Relaxed point defects in Gd2Zr2O7 (Fd-3m)

Each is one defect in a periodic cell, named by the atoms that it adds and removes. Nearby atoms may have rearranged, and its site needn't be the most stable one. Unless it was free, the lattice is the bulk crystal's, which may come from another functional.

One O vacancy (Gd16O55Zr16, net moment 2 μB), relaxed in r2SCAN:
87
Lattice="0 10.5723 0 10.5723 0 0 10.5723 10.5723 -10.5723" pbc="T T T"
Gd 13.241 13.181 -10.525
Zr 18.425 13.201 -10.547
Zr 10.536 15.872 -10.492
Gd 18.499 18.547 -10.526
O 19.805 14.502 -9.651
O 14.506 19.831 -9.518
O 14.934 11.917 -9.264
O 17.093 14.189 -9.286
O 17.152 17.181 -9.283
O 11.87 19.354 -9.332
O 17.163 9.617 -9.221
O 11.829 11.902 -9.249
O 19.132 11.873 -9.215
O 14.137 17.18 -9.249
O 11.862 15.026 -9.148
O 9.272 9.323 -9.015
O 9.592 17.177 -9.048
O 14.46 14.53 -8.877
Gd 18.423 15.699 -8.092
Gd 13.296 10.608 -7.954
Gd 15.835 7.967 -7.947
Zr 10.596 8.118 -7.94
Zr 15.771 13.243 -7.864
Gd 10.59 13.294 -7.882
Zr 7.938 10.458 -7.803
Zr 13.266 15.856 -7.827
O 17.162 11.875 -6.963
O 11.702 17.229 -6.905
O 11.772 9.395 -6.741
O 9.271 11.669 -6.667
O 6.673 9.222 -6.568
O 14.501 9.272 -6.618
O 14.506 12.171 -6.605
O 16.921 14.518 -6.641
O 9.268 14.654 -6.586
O 6.883 6.531 -6.509
O 12.215 14.574 -6.542
O 14.546 16.936 -6.409
O 9.278 8.917 -6.263
O 11.87 11.985 -6.126
Zr 10.596 10.594 -5.463
Gd 13.047 8.044 -5.391
Zr 5.433 15.795 -5.37
Zr 7.665 7.915 -5.261
Gd 15.835 10.601 -5.313
Gd 7.926 13.181 -5.319
Zr 13.349 13.325 -5.295
Gd 10.679 5.141 -5.132
O 14.55 14.775 -4.214
O 9.019 6.78 -4.125
O 6.673 4.151 -4.036
O 6.143 6.681 -4.028
O 11.701 9.557 -4.002
O 6.58 11.937 -3.955
O 14.138 11.904 -3.954
O 12.035 6.55 -3.896
O 6.884 9.163 -3.877
O 9.592 11.702 -3.95
O 11.917 14.095 -3.913
O 3.974 9.063 -3.71
O 9.275 4.017 -3.518
Zr 7.778 5.422 -2.768
Gd 5.308 2.698 -2.647
Zr 5.434 8.024 -2.569
Zr 2.693 10.481 -2.63
Zr 10.536 13.145 -2.645
Gd 2.489 5.125 -2.471
Gd 10.679 7.785 -2.488
Gd 7.851 10.747 -2.472
O 11.862 11.802 -1.8
O 6.674 6.691 -1.497
O 3.978 6.868 -1.549
O 6.983 4.047 -1.392
O 9.275 6.171 -1.364
O 9.268 9.24 -1.428
O 9.233 1.733 -1.274
O 3.947 3.914 -1.26
O 1.644 9.195 -1.349
O 6.348 9.296 -1.292
O 3.888 11.53 -1.304
O 11.441 3.9 -1.246
O 6.521 1.367 -0.962
O 1.344 6.568 -0.869
Zr 2.777 7.948 -0.098
Gd 10.593 10.534 -0.069
Gd 5.31 5.3 -0.045
Zr 5.199 10.518 -0.017

One interstitial O atom (Gd4O15Zr4), relaxed in r2SCAN with the lattice free:
23
Lattice="5.2533 -5.2678 -0.066 -0.1423 -5.3437 5.3467 -5.2361 -0.0486 -5.2533" pbc="T T T"
Gd 0.014 -5.403 -5.127
O -1.557 -4.031 -3.949
O -4.029 -1.282 -3.171
Gd 0.039 -2.646 -2.583
Zr -2.466 -5.388 -2.531
O -3.822 -3.853 -1.757
O -1.281 -4.133 -1.278
O -0.814 -6.693 -1.195
O -1.293 -1.316 -1.235
O 1.425 -4.134 -0.942
Zr -2.373 -7.963 -0.042
Zr -0.058 -5.249 0.06
Gd -2.542 -2.724 0.079
O 1.141 -2.258 1.039
O 1.274 -9.196 1.32
O -1.469 -6.656 1.261
O 1.318 -6.113 1.255
O -1.049 -4.027 1.389
O 3.869 -6.67 1.521
Zr 5.13 -8.025 2.672
Gd -2.516 -5.191 2.752
O 3.998 -9.149 4.025
O 1.67 -6.636 3.993

One interstitial Ag atom (AgGd4O14Zr4, net moment 1 μB), relaxed in r2SCAN with the lattice free:
23
Lattice="-5.4286 -0.0921 5.4293 0 5.3372 5.3371 -5.3336 -0.0028 -5.3343" pbc="T T T"
Gd -5.482 2.349 -2.523
O -6.63 0.794 -1.374
O -4.011 1.321 -0.932
Zr -5.345 -0.016 0.083
Gd -8.142 2.521 0.141
Gd -5.482 5.185 0.313
O -6.429 1.433 1.229
O -1.74 1.321 1.341
O -4.011 3.594 1.342
O -9.518 1.148 1.514
O -6.63 4.037 1.868
Zr -2.756 -0.014 2.676
Zr -5.345 2.58 2.679
Gd -2.985 5.184 2.816
O -3.899 1.433 3.766
O -6.716 1.716 4.048
O -8.953 3.951 4.048
O -4.537 4.037 3.963
O -1.444 3.892 4.108
Zr -8.038 2.629 5.37
O -6.716 3.951 6.283
O -3.899 4.233 6.566
Ag -5.565 5.112 8.225

One Zr vacancy (Gd16O56Zr15, net moment 2 μB), relaxed in r2SCAN:
87
Lattice="0 10.5723 0 10.5723 0 0 10.5723 10.5723 -10.5723" pbc="T T T"
Gd 18.582 18.396 -10.545
Gd 10.666 21.023 -10.514
Zr 15.91 10.763 -10.367
Zr 18.267 13.16 -10.396
Zr 10.447 15.776 -10.388
Zr 13.297 18.532 -10.376
O 11.91 17.111 -9.71
O 19.715 14.466 -9.58
O 14.6 19.865 -9.6
O 19.642 11.797 -9.426
O 17.178 17.179 -9.359
O 17.266 19.961 -9.391
O 11.852 11.844 -9.258
O 17.01 14.426 -9.282
O 14.457 14.618 -9.294
O 14.608 11.979 -9.213
O 11.983 19.63 -9.159
O 9.392 17.082 -9.12
O 11.751 14.621 -9.037
O 14.396 17.267 -8.967
O 9.323 9.169 -8.897
O 17.112 11.909 -8.907
Zr 18.517 10.538 -8.174
Zr 13.153 15.821 -8.217
Zr 10.703 18.329 -8.063
Gd 16.025 8.039 -8.008
Gd 10.389 13.068 -8.019
Zr 15.616 13.414 -7.962
Gd 13.227 10.643 -7.895
Gd 18.31 15.762 -7.9
O 12.067 17.049 -6.862
O 17.116 13.994 -6.752
O 13.9 14.513 -6.825
O 9.053 11.542 -6.678
O 6.688 6.74 -6.557
O 14.443 9.105 -6.576
O 11.385 9.26 -6.613
O 6.93 9.538 -6.626
O 9.39 14.621 -6.58
O 9.452 7.196 -6.499
O 14.82 12.011 -6.537
O 11.877 12.044 -6.276
O 14.938 6.423 -5.497
Zr 7.835 7.967 -5.42
Zr 10.459 10.681 -5.376
Gd 12.866 8.17 -5.279
Zr 13.456 13.207 -5.291
Gd 10.412 5.463 -5.185
Gd 7.962 13.391 -5.175
Gd 5.15 10.381 -5.121
O 9.108 9.388 -4.407
O 4.543 6.277 -4.29
O 11.888 14.152 -4.165
O 6.385 8.579 -4.079
O 6.61 11.824 -4.074
O 14.495 14.417 -4.077
O 8.743 6.706 -3.977
O 11.742 9.748 -3.972
O 9.673 11.997 -3.983
O 6.725 4.211 -3.868
O 14.103 11.737 -3.95
O 11.867 6.68 -3.833
O 9.353 4.129 -3.553
O 3.786 9.04 -3.557
Gd 13.177 5.024 -2.773
Gd 10.327 8.097 -2.825
Gd 5.37 2.756 -2.738
Zr 10.559 2.713 -2.641
Zr 7.869 5.264 -2.65
Zr 2.592 10.504 -2.555
Gd 7.979 10.839 -2.58
Zr 5.293 8.042 -2.466
O 6.618 6.674 -1.725
O 11.804 11.854 -1.729
O 9.081 2.014 -1.43
O 3.954 3.887 -1.388
O 3.789 6.938 -1.355
O 9.182 9.343 -1.353
O 6.06 9.413 -1.373
O 11.54 4.129 -1.323
O 9.46 6.272 -1.298
O 1.654 9.01 -1.3
O 7.017 4.04 -1.225
O 3.848 11.318 -1.19
O 6.522 1.383 -1.051
Gd 5.294 5.289 -0.073
Gd 2.621 2.564 -0.037

One interstitial H atom (Gd8HO28Zr8, net moment 1 μB), relaxed in r2SCAN with the lattice free:
45
Lattice="0.0004 -5.2835 -5.2832 0.0002 5.2868 -5.2871 10.5881 -0.0007 -0.0005" pbc="T T T"
O 6.552 -0.94 -9.276
O 9.216 -1.314 -8.893
Gd 2.601 -0.014 -7.988
Zr 7.883 -0.018 -7.947
O 6.555 1.324 -7.067
O 3.939 -1.344 -6.66
O 9.216 -3.577 -6.63
O 0.921 -1.292 -6.608
O 6.955 -1.32 -6.635
O 9.199 0.875 -6.611
O 3.891 1.658 -6.628
O 1.207 1.451 -6.397
O 6.552 -3.96 -6.256
Gd 10.418 -5.25 -5.278
Gd 2.601 -2.672 -5.331
Zr 7.883 -2.631 -5.334
Gd 5.286 -0.028 -5.343
Zr 0.026 0.053 -5.263
Gd 7.905 2.614 -5.328
Zr 2.58 2.461 -5.203
O 9.199 -1.295 -4.441
O 3.873 3.964 -4.419
O 1.263 -4.016 -4.045
O 4.307 -3.967 -3.996
O 8.831 -3.959 -3.988
O 6.554 -1.751 -3.992
O 3.781 1.333 -3.983
O 6.616 1.3 -4.016
O 9.555 1.331 -3.985
O 1.265 3.605 -4.006
O 1.207 -1.081 -3.865
O 3.891 -1.312 -3.658
Zr 2.58 0.113 -2.856
Gd 10.432 -2.737 -2.766
Zr 5.189 -2.632 -2.661
Gd 7.906 -0.011 -2.702
Zr 0.004 2.618 -2.698
Gd 5.302 2.644 -2.672
O 1.265 1.31 -1.711
O 9.248 -1.351 -1.38
O 6.16 -1.329 -1.358
O 3.873 0.897 -1.352
O 1.979 -1.144 -1.174
H 2.418 -0.53 -0.56
Zr 5.22 -0.016 -0.046

One interstitial He atom (Gd4HeO14Zr4), relaxed in r2SCAN with the lattice free:
23
Lattice="5.2861 0 -5.2861 -5.2861 -5.2861 0 -0.0398 5.3259 -5.3259" pbc="T T T"
O 1.218 1.392 -9.283
O 3.923 3.973 -8.852
Zr -0.04 -2.636 -7.907
Zr -2.685 0.009 -7.9
Gd 2.562 0.047 -7.939
O -1.363 0.961 -6.578
O 1.649 3.973 -6.578
O 0.851 -1.366 -6.525
O 3.976 1.759 -6.525
O 1.357 1.253 -6.185
He -0.18 2.79 -5.395
Zr -2.692 -2.636 -5.255
Gd 2.527 -2.589 -5.302
Zr -0.04 0.016 -5.255
Gd 5.199 0.083 -5.302
O -1.31 -1.366 -4.364
O -1.757 -3.977 -3.915
O -3.929 -1.706 -3.858
O 1.3 -0.92 -3.915
O -0.97 1.253 -3.858
Gd -0.087 -2.589 -2.688
O -3.986 -3.977 -1.686
O -1.429 -1.247 -1.358

One interstitial Cu atom (CuGd4O14Zr4, net moment 1 μB), relaxed in r2SCAN with the lattice free:
23
Lattice="5.3178 -0.0022 -5.3176 -5.3178 -5.3176 -0.0022 -0.0025 5.3178 -5.3178" pbc="T T T"
Gd 2.598 2.596 -10.582
O 1.194 1.193 -9.179
O 3.964 3.962 -8.786
Cu -0.008 -0.009 -7.977
O 0.804 -1.355 -6.631
O -1.354 0.803 -6.63
O 3.976 1.62 -6.64
O 1.622 3.974 -6.64
O 1.309 1.305 -6.22
Zr 2.604 2.602 -5.268
Zr 0.019 0.017 -5.174
O -1.342 -1.344 -4.288
O -1.762 -4.012 -3.974
O -4.009 -1.763 -3.974
O 1.33 -1.159 -3.994
O -1.158 1.328 -3.994
Gd -0.014 -2.581 -2.651
Zr 2.51 0.017 -2.683
Zr 0.019 2.508 -2.683
Gd -2.581 -0.017 -2.649
O -3.988 -3.99 -1.509
O -1.402 -1.404 -1.262
Gd -0.014 -0.015 -0.085

One interstitial F atom (FGd16O56Zr16, net moment 1 μB), relaxed in r2SCAN with the lattice free:
89
Lattice="-0.0115 -0.0106 10.5339 -0.0048 10.6011 -0.0107 -10.5373 -15.881 -15.7733" pbc="T T T"
Gd -10.416 -13.118 -13.172
Zr -10.529 -7.898 -13.139
O -9.232 -9.261 -12.217
O -8.741 -11.947 -11.845
O -9.615 -6.574 -11.788
O -9.302 -3.94 -11.556
Gd -10.517 -10.552 -10.564
Gd -7.892 -7.948 -10.529
Zr -8.021 -2.744 -10.372
Zr -10.368 -5.273 -10.286
O -6.64 -1.325 -9.592
O -9.291 -12.045 -9.274
O -6.672 -3.996 -9.259
O -9.246 -9.274 -9.226
O -6.211 -9.243 -9.166
O -6.511 -6.592 -9.132
O -9.145 -6.54 -9.094
O -9.219 -3.977 -8.867
Zr -7.715 -5.331 -8.073
Gd -7.858 -10.576 -7.946
Gd -5.28 -2.638 -7.878
Zr -5.4 -7.836 -7.788
O -9.582 -12.05 -6.585
O -6.767 -6.631 -6.636
F -9.211 -5.858 -6.561
O -6.867 -4.072 -6.603
O -6.575 -1.296 -6.585
O -6.57 -9.121 -6.535
O -9.266 -9.07 -6.239
O -4.12 -3.906 -6.141
Zr -5.498 -5.343 -5.406
Zr -10.508 -10.538 -5.311
Zr -7.797 -7.894 -5.272
Gd -5.287 0.036 -5.289
Gd -7.793 -2.519 -5.128
O -6.629 -6.586 -4.094
O -9.294 -7.011 -4.044
O -6.221 -3.953 -3.979
O -9.248 -3.928 -4.021
O -4.046 4.422 -4.033
O -9.202 -11.449 -3.938
O -7.051 -9.202 -3.941
O -4.043 1.354 -3.921
O -3.894 -1.764 -3.845
O -6.557 -1.272 -3.557
Zr -2.72 5.269 -2.705
Zr -7.885 -10.577 -2.566
Gd -5.331 -7.887 -2.644
Gd -7.929 -5.248 -2.608
Zr -5.32 -2.679 -2.589
Gd -2.727 -0.064 -2.642
O -3.975 -4.014 -1.705
O -3.537 3.892 -1.374
O -1.341 6.146 -1.38
O -6.525 -9.63 -1.315
O -6.614 -6.584 -1.321
O -6.689 -3.556 -1.317
O -1.383 -1.359 -1.291
O -1.061 1.71 -1.285
O -4.431 -1.388 -1.233
O -3.797 1.196 -0.824
Gd -5.225 -5.316 -0.036
Gd -2.65 -2.706 -0.006
Zr -2.607 2.655 0.027
Zr -5.287 -0.002 0.058
Gd -0.234 -0.023 0.243
O -1.286 4.034 0.874
O -0.839 6.683 1.231
O -3.883 -3.999 1.338
O -3.937 3.498 1.321
O -3.987 -0.906 1.408
O -1.693 1.384 1.472
O -1.367 -1.288 1.824
Gd -2.618 5.249 2.602
Zr -2.728 0.041 2.732
O -3.983 1.419 3.589
O -1.28 3.94 3.932
O -4.202 4.064 3.897
O -1.395 7.022 3.872
O -3.607 -1.267 4.044
O -1.367 0.816 4.204
Zr -2.686 -2.673 5.257
Gd -2.759 2.733 5.257
O -1.261 -1.387 6.187
O -1.261 1.273 6.524
O -1.735 6.571 6.533
O -1.388 3.912 6.933
Zr -0.015 2.696 7.74
Gd -0.154 7.856 7.787

One interstitial P atom (Gd16O56PZr16, net moment 1 μB), relaxed in r2SCAN with the lattice free:
89
Lattice="-0.0539 0.0972 10.6089 -0.0225 10.6303 0.0975 -10.5144 15.8221 -15.713" pbc="T T T"
O -9.331 22.434 -12.163
O -8.766 19.785 -11.734
O -9.785 25.109 -11.704
O -9.113 17.115 -11.435
Gd -8.058 13.049 -10.664
Zr -7.886 18.449 -10.391
Zr -10.395 15.891 -10.325
O -6.451 19.775 -9.387
O -6.523 11.933 -9.344
O -8.988 14.788 -9.174
O -6.872 17.102 -9.079
O -9.208 19.516 -9.109
O -9.29 22.446 -9.104
O -6.23 14.723 -8.082
Zr -10.526 18.469 -7.854
Gd -7.942 21.167 -7.77
Gd -10.493 23.813 -7.755
Zr -8.027 15.995 -7.743
Gd -5.402 18.4 -7.731
P -5.244 14.722 -6.794
O -9.282 17.222 -6.704
O -6.542 12.22 -6.599
O -8.863 14.588 -6.488
O -9.652 19.863 -6.503
O -6.617 19.889 -6.401
O -6.678 17.084 -6.29
O -9.211 22.559 -6.038
Zr -7.826 13.296 -5.255
Zr -10.556 21.187 -5.236
Gd -5.369 10.644 -5.087
Gd -8.019 18.589 -5.073
Zr -5.547 16.08 -4.757
O -4.027 6.732 -4.162
O -4.049 14.767 -3.99
O -3.872 9.208 -3.874
O -7.081 11.898 -3.946
O -9.349 14.117 -3.875
O -6.749 14.614 -3.942
O -4.044 11.984 -3.777
O -9.37 17.19 -3.801
O -9.293 20.256 -3.815
O -6.628 17.294 -3.546
O -6.573 19.938 -3.334
Zr -2.754 5.34 -2.865
Zr -5.163 7.938 -2.661
Gd -2.724 10.662 -2.482
Gd -5.27 13.322 -2.464
Gd -8.147 15.79 -2.483
Zr -8.013 21.187 -2.502
O -3.929 6.578 -1.586
O -1.329 6.182 -1.413
O -1.294 9.239 -1.347
O -6.668 11.554 -1.3
O -1.345 12.307 -1.254
O -3.548 14.602 -1.301
O -4.297 9.251 -1.119
O -6.675 14.651 -1.042
O -6.427 17.897 -0.994
O -4.034 11.957 -0.929
Gd -2.524 7.768 -0.135
Zr -5.399 10.624 -0.012
Zr -2.678 13.238 0.047
Gd -0.097 10.607 0.06
Gd -5.298 16.109 0.068
O -1.352 3.986 0.82
O -0.892 6.601 1.257
O -3.924 6.749 1.328
O -1.67 11.959 1.45
O -4.001 14.054 1.437
O -4.216 10.969 1.624
O -1.563 9.23 1.695
Gd -2.455 5.312 2.438
Zr -5.131 12.694 2.527
Gd -0.048 2.579 2.639
Zr -0.152 7.961 2.655
Zr -2.598 10.63 2.831
O -1.4 3.941 3.942
O -1.576 7.005 3.935
O -3.585 9.01 3.877
O -4.361 16.159 3.899
O -3.888 11.887 4.017
O -1.25 11.53 4.062
Gd -0.093 5.28 5.341
Zr -2.64 8.054 5.5
Gd -2.661 13.222 5.507
O -1.241 9.27 6.254
O -1.524 6.654 6.605
O -1.103 11.954 6.701
O -1.398 4.007 7.011

One interstitial Co atom (CoGd16O56Zr16, net moment 1 μB), relaxed in r2SCAN with the lattice free:
89
Lattice="-0.022 -0.0122 10.5605 0.0263 10.5839 -0.0122 -10.5517 -15.8837 -15.8006" pbc="T T T"
Zr -10.534 -8.006 -13.073
O -9.153 -9.291 -12.161
O -9.107 -11.985 -11.866
O -9.662 -6.607 -11.796
O -9.185 -4.003 -11.538
Gd -10.51 -10.594 -10.552
Gd -7.919 -7.961 -10.576
Zr -7.929 -2.718 -10.614
Zr -10.434 -5.22 -10.328
O -8.859 -12.028 -9.159
O -9.234 -9.268 -9.211
O -9.165 -6.505 -9.204
O -6.644 -3.63 -9.156
O -6.196 1.19 -9.21
O -6.5 -6.538 -8.905
O -9.204 -3.988 -8.792
Zr -7.864 -5.377 -7.993
Gd -7.894 -10.356 -7.771
Co -7.856 -2.648 -7.757
O -6.579 -8.754 -6.563
O -4.493 -6.536 -6.638
O -6.55 -1.345 -6.638
O -9.419 -12.208 -6.528
O -8.778 -6.412 -6.506
O -6.805 -4.259 -6.516
O -9.21 -9.293 -6.198
Zr -10.488 -10.75 -5.241
Zr -7.918 -7.957 -5.18
Zr -5.309 -5.248 -5.193
Gd -5.254 -0.013 -5.209
Gd -7.752 -2.556 -4.945
O -6.604 -6.604 -4.269
O -9.216 -3.991 -3.955
O -3.877 4.395 -3.989
O -9.081 -11.449 -3.909
O -7.077 -9.301 -3.907
O -9.282 -7.07 -3.89
O -4.013 1.293 -3.928
O -6.111 -3.905 -3.847
O -3.921 -1.761 -3.817
O -6.462 -1.279 -3.559
Gd -5.31 -7.901 -2.624
Gd -7.922 -5.343 -2.572
Gd -2.587 -0.07 -2.637
Zr -2.532 5.217 -2.542
Zr -7.8 -10.694 -2.381
Zr -5.304 -2.573 -2.338
O -3.922 -4.002 -1.642
O -6.487 -9.398 -1.328
O -6.615 -6.62 -1.274
O -6.607 -3.865 -1.273
O -1.221 -1.37 -1.28
O -0.971 1.559 -1.276
O -3.636 3.922 -1.317
O -1.252 6.229 -1.251
O -4.006 -1.36 -1.206
O -3.78 1.27 -0.968
O -6.565 -1.333 -0.876
Zr -5.155 0.044 -0.122
Zr -2.445 2.668 -0.101
Gd -5.221 -5.297 -0.017
Gd -2.514 -2.784 -0.031
Gd -0.065 10.441 0.205
O -1.196 3.879 1.057
O -1.754 1.231 1.3
O -3.821 3.447 1.309
O -3.822 -4.028 1.361
O -0.758 6.492 1.361
O -4.235 -0.888 1.498
O -1.414 -1.437 1.753
Zr -5.201 2.628 2.604
Gd -2.538 5.199 2.614
Zr -2.651 -0.018 2.701
Gd -0.05 2.545 2.713
Gd -5.012 -2.701 2.809
O -3.926 1.355 3.62
O -1.251 0.824 3.967
O -1.382 3.893 3.998
O -1.307 6.946 4.019
O -3.502 -1.308 4.088
O -3.999 -3.943 4.458
Gd -2.711 2.627 5.302
Zr -2.637 -2.665 5.435
O -1.278 -1.305 6.272
O -1.221 1.375 6.578
O -1.681 6.624 6.71
O -1.19 4.016 6.863
Zr -0.079 2.673 7.836
Gd 0.003 7.912 7.878

One interstitial C atom (CGd16O56Zr16), relaxed in r2SCAN with the lattice free:
89
Lattice="0.0287 0.0577 10.6255 -0.0123 10.6022 0.0579 -10.4771 -15.8046 15.8224" pbc="T T T"
Gd -0.062 10.495 0.184
O -0.92 6.597 1.441
Gd -0.277 2.506 2.585
O -1.467 0.975 3.974
O -1.211 4.048 4.031
O -1.281 7.052 4.082
Zr -2.638 -2.727 5.278
Zr -0.096 0.061 5.341
Gd -2.429 2.827 5.55
Gd -0.078 5.484 5.48
O -1.651 -1.114 6.171
O -3.881 1.389 6.578
O -0.884 1.498 6.64
O -3.903 4.465 6.566
O -4.032 -3.392 6.669
O -1.456 6.788 6.735
O -1.316 4.161 7.099
Zr -2.766 5.617 7.934
Gd -2.532 0.253 8.081
O -4.202 -1.219 8.998
O -4.003 -3.885 9.148
O -3.522 4.054 9.202
O -1.278 -1.243 9.295
O -1.264 1.883 9.272
O -1.34 6.254 9.364
O -3.885 1.319 9.79
Zr -5.363 -0.089 10.409
Gd -5.232 -5.291 10.583
Gd -2.666 -2.604 10.569
Zr -2.666 2.755 10.578
O -1.275 4.007 11.584
O -6.276 -9.299 11.672
O -6.489 -1.331 11.744
O -3.884 -0.957 11.756
O -6.853 -3.919 11.934
O -3.891 -3.932 11.942
O -1.761 1.346 11.923
O -3.994 3.689 11.903
O -6.766 -6.621 12.035
O -1.226 -1.301 12.4
Zr -5.395 -7.941 12.992
Gd -7.772 -10.575 13.054
Zr -2.699 -0.013 13.215
Gd -2.482 5.45 13.243
Zr -7.795 -5.222 13.263
Gd -5.219 -2.61 13.292
O -4.228 1.122 13.778
O -9.067 -3.718 13.994
O -6.701 -8.861 14.409
O -9.545 -11.693 14.458
O -4.134 3.61 14.547
O -8.774 -6.386 14.644
O -6.553 -4.077 14.65
O -6.578 -1.201 14.56
C -5.243 -6.401 14.661
O -3.599 -1.304 14.693
O -3.832 -4.057 14.767
O -9.285 -8.958 15.154
Gd -5.288 0.281 15.694
Zr -7.744 -7.701 15.83
Gd -7.945 -2.518 15.82
Zr -10.463 -10.461 15.873
Zr -5.266 -4.776 16.18
O -6.524 -6.375 16.931
O -6.817 -9.087 17.081
O -9.342 -3.88 17.189
O -9.045 -11.426 17.259
O -9.11 -6.938 17.269
O -6.621 -3.703 17.357
O -6.124 -1.07 17.381
Zr -7.553 -10.472 18.355
Gd -5.185 -7.715 18.438
Zr -10.394 -7.896 18.547
Gd -7.933 -5.166 18.586
Zr -5.434 -2.569 18.714
O -9.097 -9.375 19.425
O -6.388 -9.316 19.681
O -6.529 -6.51 19.792
O -6.934 -1.251 19.863
O -9.621 -6.537 19.957
O -6.562 -3.774 19.951
O -9.269 -3.665 20.27
Gd -7.763 -7.932 21.031
Zr -7.715 -2.598 21.263
O -9.16 -12.084 22.242
O -9.117 -9.056 22.542
O -9.376 -5.855 22.706
Zr -10.412 -12.994 23.781
Gd -10.381 -7.783 23.952

One interstitial S atom (Gd16O56SZr16), relaxed in r2SCAN with the lattice free:
89
Lattice="-0.0059 -0.1283 10.63 -0.024 10.6528 -0.1284 -10.4911 -15.7629 -15.7465" pbc="T T T"
O -9.67 -9.113 -14.525
Gd -10.475 -13.01 -13.19
Zr -10.326 -7.633 -13.216
O -9.149 -8.975 -12.02
O -8.893 -11.571 -11.857
O -9.539 -6.358 -11.82
O -9.468 -14.234 -11.479
Zr -8.027 -2.191 -10.681
Gd -10.485 -10.329 -10.62
Gd -8.002 -7.659 -10.521
O -6.883 -0.605 -9.832
S -7.535 -4.464 -9.599
O -9.212 -9.163 -9.191
O -9.332 -12.304 -9.099
O -9.243 -6.152 -9.094
O -6.803 -7.132 -8.604
Gd -8.051 -10.684 -7.79
Zr -5.25 2.732 -7.731
Zr -7.919 -5.652 -7.429
O -6.509 -4.251 -6.775
O -9.227 -4.062 -6.842
O -6.635 -9.2 -6.64
O -6.599 -1.361 -6.628
O -9.555 -11.968 -6.438
O -9.291 -9.349 -6.405
O -9.297 -6.752 -6.396
O -6.717 -6.672 -5.877
Zr -5.288 -5.292 -5.319
Gd -7.931 -2.692 -5.327
Gd -5.383 0.094 -5.305
Zr -10.466 -10.669 -5.182
Zr -8.132 -8.114 -5.244
O -6.275 -4.03 -4.005
O -3.932 -1.772 -3.996
O -3.979 1.347 -3.966
O -9.13 -11.732 -3.873
O -6.881 -9.06 -3.866
O -9.254 -3.931 -3.915
O -8.858 -6.773 -3.754
O -4.247 -6.171 -3.746
O -6.555 -1.087 -3.522
Gd -2.734 -0.091 -2.758
Zr -5.385 -2.588 -2.72
Zr -2.729 5.309 -2.661
Zr -8.026 -10.379 -2.64
Gd -5.201 2.6 -2.501
Gd -8.013 -5.049 -2.363
O -4.115 -3.976 -1.642
O -6.9 -3.195 -1.54
O -6.529 -6.553 -1.302
O -4.42 -1.305 -1.34
O -1.488 -1.289 -1.347
O -3.56 3.986 -1.228
O -1.465 6.241 -1.185
O -6.532 -9.57 -1.147
O -3.851 1.308 -1.133
O -1.266 1.912 -1.046
Gd -2.848 -2.582 -0.064
Gd -5.036 -5.343 0.043
Zr -5.205 0.046 -0.037
Gd -0.14 0.047 0.057
Zr -2.856 2.575 0.213
O -6.359 -3.389 1.014
O -1.397 4.15 1.018
O -4.055 -1.204 1.33
O -3.677 -4.047 1.442
O -4.412 1.338 1.397
O -4.103 3.838 1.416
O -1.701 1.357 1.5
O -1.287 -1.472 1.66
Zr -2.882 0.033 2.624
Gd -2.739 5.157 2.74
Gd -5.072 -2.766 2.858
O -1.3 7.012 3.707
O -3.993 1.229 3.911
O -3.531 -1.451 3.976
O -1.502 0.584 4.129
O -4.126 3.858 4.058
O -1.308 3.888 4.061
O -3.94 -4.131 4.473
Zr -2.564 -2.735 5.292
Zr -0.012 0.036 5.373
Gd -2.588 2.458 5.362
O -1.267 -1.491 6.222
O -1.809 6.476 6.552
O -1.009 1.149 6.779
O -1.518 3.731 7.274
Gd -0.134 7.841 7.872
Zr -0.08 2.439 8.083

One interstitial N atom (Gd16NO56Zr16, net moment 1 μB), relaxed in r2SCAN with the lattice free:
89
Lattice="0.0309 -0.0478 10.5952 0.0305 10.6172 -0.0478 -10.4539 15.8238 15.7903" pbc="T T T"
O -1.341 11.448 3.853
O -1.332 3.929 3.969
O -0.907 7.073 4.134
Gd -2.552 13.1 5.131
Zr -2.476 7.904 5.287
Gd -0.073 5.164 5.465
O -1.112 9.264 6.199
O -0.84 1.327 6.546
O -3.769 11.904 6.537
O -1.738 6.593 6.724
O -3.978 15.057 6.709
O -3.811 8.839 6.755
O -1.322 3.974 7.111
Gd -2.327 10.642 7.727
Gd -5.164 13.264 7.898
Zr -2.653 5.272 8.049
Gd -0.161 7.687 8.072
O -3.923 6.802 8.94
O -1.272 12.255 9.158
O -1.453 9.19 9.272
O -3.537 14.581 9.342
O -1.278 6.125 9.397
O -4.007 11.769 9.573
Gd -5.327 15.997 10.449
Zr -5.506 10.685 10.535
Zr -2.592 13.157 10.541
Gd -0.051 10.574 10.57
Gd -2.521 7.744 10.713
O -1.25 3.862 11.454
O -3.97 9.617 11.648
O -6.64 19.981 11.645
O -6.84 17.372 11.738
O -1.659 11.775 11.803
O -6.251 11.96 11.908
O -3.971 6.492 11.957
O -1.133 6.483 12.026
O -3.766 13.859 12.056
O -6.373 14.625 12.207
O -1.298 9.135 12.263
Gd -5.293 18.609 13.033
Zr -2.659 10.493 13.117
Zr -7.711 16.016 13.096
Gd -2.691 5.072 13.204
Gd -7.858 21.223 13.236
Zr -5.296 13.184 13.296
N -9.07 14.585 14.027
O -3.94 11.771 14.088
O -9.055 17.257 14.093
O -6.301 16.91 14.407
O -6.507 19.857 14.448
O -3.437 9.093 14.481
O -9.557 19.914 14.467
O -6.537 12.129 14.626
O -4.316 14.409 14.615
O -7.858 14.484 14.613
O -9.158 22.531 14.87
O -3.642 6.355 15.145
Gd -7.825 18.458 15.735
Gd -5.138 10.48 15.828
Zr -5.173 15.817 15.834
Zr -10.3 21.17 16.034
Zr -7.799 12.922 16.173
O -6.491 14.417 16.871
O -9.213 14.283 16.965
O -9.169 17.096 17.063
O -6.174 17.135 17.105
O -9.06 19.892 17.137
O -6.462 19.747 17.189
O -6.488 11.741 17.257
O -9.013 22.394 17.574
Zr -10.408 23.767 18.286
Gd -7.837 15.765 18.388
Zr -5.301 18.433 18.373
Gd -10.424 18.453 18.381
Zr -7.6 20.978 18.378
O -9.456 14.374 19.692
O -6.569 17.316 19.689
O -6.095 19.822 19.707
O -6.48 14.502 19.799
O -8.842 20.101 19.805
O -6.889 11.703 19.904
O -9.179 17.326 20.029
Zr -7.699 18.654 20.921
Zr -10.349 15.856 20.981
Gd -7.766 13.363 21.293
O -8.773 15.325 22.064
O -9.162 19.289 22.327
O -9.168 22.476 22.398
Zr -10.376 18.493 23.755
